Relaxed crystal structures

Rb2NaYH6 (Fm-3m), relaxed in r2SCAN:
{"group": "Fm-3m", "cell": {"a": 9.028}, "sites": [["Rb", "8c", 0.25, 0.25, 0.25], ["Na", "4b", 0.5, 0.5, 0.5], ["Y", "4a", 0, 0, 0], ["H", "24e", 0.24, 0, 0]]}

Cs2KYH6 (Fm-3m), relaxed in r2SCAN:
{"group": "Fm-3m", "cell": {"a": 9.634}, "sites": [["Cs", "8c", 0.25, 0.25, 0.25], ["K", "4b", 0.5, 0.5, 0.5], ["Y", "4a", 0, 0, 0], ["H", "24e", 0.2255, 0, 0]]}

Cs2KYH6 (Fm-3m), relaxed in PBE0:
{"group": "Fm-3m", "cell": {"a": 9.636}, "sites": [["Cs", "8c", 0.25, 0.25, 0.25], ["K", "4b", 0.5, 0.5, 0.5], ["Y", "4a", 0, 0, 0], ["H", "24e", 0.2254, 0, 0]]}

Ca4YO4N (I4/m), relaxed in r2SCAN:
{"group": "I4/m", "cell": {"a": 7.647, "c": 4.806}, "sites": [["Y", "2a", 0, 0, 0], ["N", "2b", 0, 0, 0.5], ["Ca", "8h", 0.2016, 0.4027, 0], ["O", "8h", 0.2925, 0.0948, 0]]}

Cs2RbYH6 (Fm-3m), relaxed in r2SCAN:
{"group": "Fm-3m", "cell": {"a": 9.819}, "sites": [["Cs", "8c", 0.25, 0.25, 0.25], ["Rb", "4b", 0.5, 0.5, 0.5], ["Y", "4a", 0, 0, 0], ["H", "24e", 0.2207, 0, 0]]}

LiBa2YH4O2 (I4/mmm), relaxed in r2SCAN:
{"group": "I4/mmm", "cell": {"a": 5.737, "c": 9.035}, "sites": [["Y", "2a", 0, 0, 0], ["Li", "2b", 0, 0, 0.5], ["Ba", "4d", 0, 0.5, 0.25], ["O", "4e", 0, 0, 0.2378], ["H", "8h", 0.2646, 0.2646, 0]]}

Cs2KYH4F2 (I4/mmm), relaxed in r2SCAN:
{"group": "I4/mmm", "cell": {"a": 6.763, "c": 9.496}, "sites": [["Y", "2a", 0, 0, 0], ["K", "2b", 0, 0, 0.5], ["Cs", "4d", 0, 0.5, 0.25], ["F", "4e", 0, 0, 0.2263], ["H", "8h", 0.2274, 0.2274, 0]]}

Cs2RbYH5F (I4mm), relaxed in r2SCAN:
{"group": "I4mm", "cell": {"a": 6.917, "c": 9.781}, "sites": [["Y", "2a", 0, 0, 0], ["Rb", "2a", 0, 0, 0.4959], ["Cs", "4b", 0, 0.5, 0.2504], ["F", "2a", 0, 0, 0.2178], ["H", "2a", 0, 0, 0.7756], ["H", "8c", 0.2212, 0.2212, -0.0109]]}

Cs2KYH6 (R-3m), relaxed in r2SCAN:
{"group": "R-3m", "cell": {"a": 6.917, "c": 34.225}, "sites": [["Cs", "6c", 0, 0, 0.1274], ["Cs", "6c", 0, 0, 0.2732], ["K", "6c", 0, 0, 0.3993], ["Y", "3a", 0, 0, 0], ["Y", "3b", 0, 0, 0.5], ["H", "18h", 0.1474, -0.1474, 0.4623], ["H", "18h", 0.1906, -0.1906, 0.6285]]}

Cs2KYH6 (P4/mmm), relaxed in r2SCAN:
{"group": "P4/mmm", "cell": {"a": 3.776, "c": 14.146}, "sites": [["Y", "1a", 0, 0, 0], ["H", "4i", 0, 0.5, 0.0866], ["Cs", "2h", 0.5, 0.5, 0.2463], ["H", "2g", 0, 0, 0.3791], ["K", "1d", 0.5, 0.5, 0.5]]}

Cs2KYH6 (P21), relaxed in r2SCAN:
{"group": "P2_1", "cell": {"a": 7.772, "b": 6.403, "c": 8.533, "beta": 99.23}, "sites": [["Cs", "2a", 0.1017, 0, 0.1953], ["Cs", "2a", 0.3377, 0.5033, 0.5642], ["K", "2a", 0.1132, 0.0025, 0.722], ["Y", "2a", 0.4524, 0.4855, 0.0672], ["H", "2a", 0.0055, 0.7561, 0.4957], ["H", "2a", 0.1845, 0.4767, 0.1356], ["H", "2a", 0.3159, 0.7842, 0.9642], ["H", "2a", 0.3648, 0.2646, 0.8717], ["H", "2a", 0.4412, 0.143, 0.1291], ["H", "2a", 0.4412, 0.9765, 0.6809]]}
